Relaxed structures: Zn0.625Cd0.375Se/MgS on Zn0.625Cd0.375Se(001)

Each layer is strained to the substrate's lattice, and an alloy is one quasirandom cell.

Bulk MgS, strained in its (001) plane (MgS), relaxed in r2SCAN+rVV10:
{"group": "Imm2", "cell": {"a": 4.117, "b": 4.117, "c": 5.387}, "sites": [["Mg", "2b", 0, 0.5, 0.1248], ["S", "2a", 0, 0, 0.8752]]}

A superlattice of the two layers (7 Cd, 24 Mg, 24 S, 24 Se and 17 Zn atoms), relaxed in r2SCAN:
96
Lattice="8.235 0 0 0 8.235 0 0 0 33.6532" pbc="T T T"
Zn 4.13 0 0.692
Zn 8.225 0 0.701
Cd 4.133 4.117 0.738
Zn 8.222 4.118 0.704
Se 2.058 0 2.058
Se 6.18 0 2.102
Se 1.936 4.117 2.184
Se 6.302 4.117 2.232
Zn 2.025 2.021 3.48
Zn 6.214 2.019 3.54
Zn 2.025 6.214 3.48
Zn 6.214 6.216 3.54
Se 4.093 2.057 4.813
Se 4.093 6.178 4.813
Se 0.034 1.944 4.938
Se 0.034 6.291 4.938
Zn 0.049 0 6.45
Cd 4.035 0 6.471
Cd 0.063 4.117 6.451
Cd 4.039 4.117 6.463
Se 6.284 0 7.843
Se 6.172 4.117 7.987
Se 1.923 0 8.079
Se 2.048 4.118 8.216
Zn 2.016 2.021 9.544
Cd 6.232 2.008 9.54
Zn 2.017 6.214 9.544
Cd 6.232 6.227 9.54
Se 4.016 1.927 10.967
Se 4.016 6.308 10.967
Se 0.111 2.055 11.117
Se 0.111 6.18 11.117
Cd 4.087 4.118 12.432
Zn 0.037 0 12.5
Zn 4.075 0 12.484
Zn 0.044 4.118 12.498
Se 6.171 0 13.83
Se 2.061 0 13.919
Se 6.272 4.118 13.915
Se 1.973 4.118 14.001
Zn 2.041 2.036 15.321
Zn 6.197 2.035 15.259
Zn 2.041 6.199 15.321
Zn 6.197 6.2 15.259
Se 4.135 2.054 16.644
Se 4.135 6.181 16.644
Se 8.219 2.036 16.688
Se 8.219 6.199 16.688
Mg 4.127 0 18.175
Mg 8.228 0 18.22
Mg 4.126 4.118 18.165
Mg 8.228 4.118 18.181
S 2.071 0 19.546
S 2.064 4.117 19.529
S 6.173 4.117 19.546
S 6.166 0 19.563
Mg 2.063 2.063 20.899
Mg 6.174 2.063 20.91
Mg 2.063 6.172 20.899
Mg 6.174 6.172 20.91
S 0.004 2.059 22.253
S 4.116 2.06 22.259
S 0.004 6.176 22.253
S 4.116 6.175 22.259
Mg 0.003 0 23.612
Mg 4.117 0 23.613
Mg 0.003 4.117 23.611
Mg 4.117 4.117 23.611
S 2.061 0 24.968
S 6.177 0 24.966
S 2.062 4.117 24.961
S 6.176 4.117 24.959
Mg 2.065 2.063 26.319
Mg 6.173 2.063 26.319
Mg 2.065 6.172 26.319
Mg 6.173 6.172 26.319
S 0.002 2.072 27.66
S 4.118 2.064 27.68
S 0.002 6.163 27.66
S 4.118 6.171 27.68
Mg 0.003 0 28.986
Mg 4.116 0 29.032
Mg 0.003 4.117 29.036
Mg 4.116 4.117 29.047
S 6.2 0 30.345
S 2.036 0 30.356
S 2.056 4.117 30.406
S 6.181 4.117 30.396
Mg 2.037 2.037 31.736
Mg 6.199 2.037 31.721
Mg 2.037 6.198 31.736
Mg 6.199 6.198 31.721
S 4.125 1.949 33.022
S 4.125 6.285 33.022
S 8.227 2.061 33.117
S 8.227 6.174 33.117
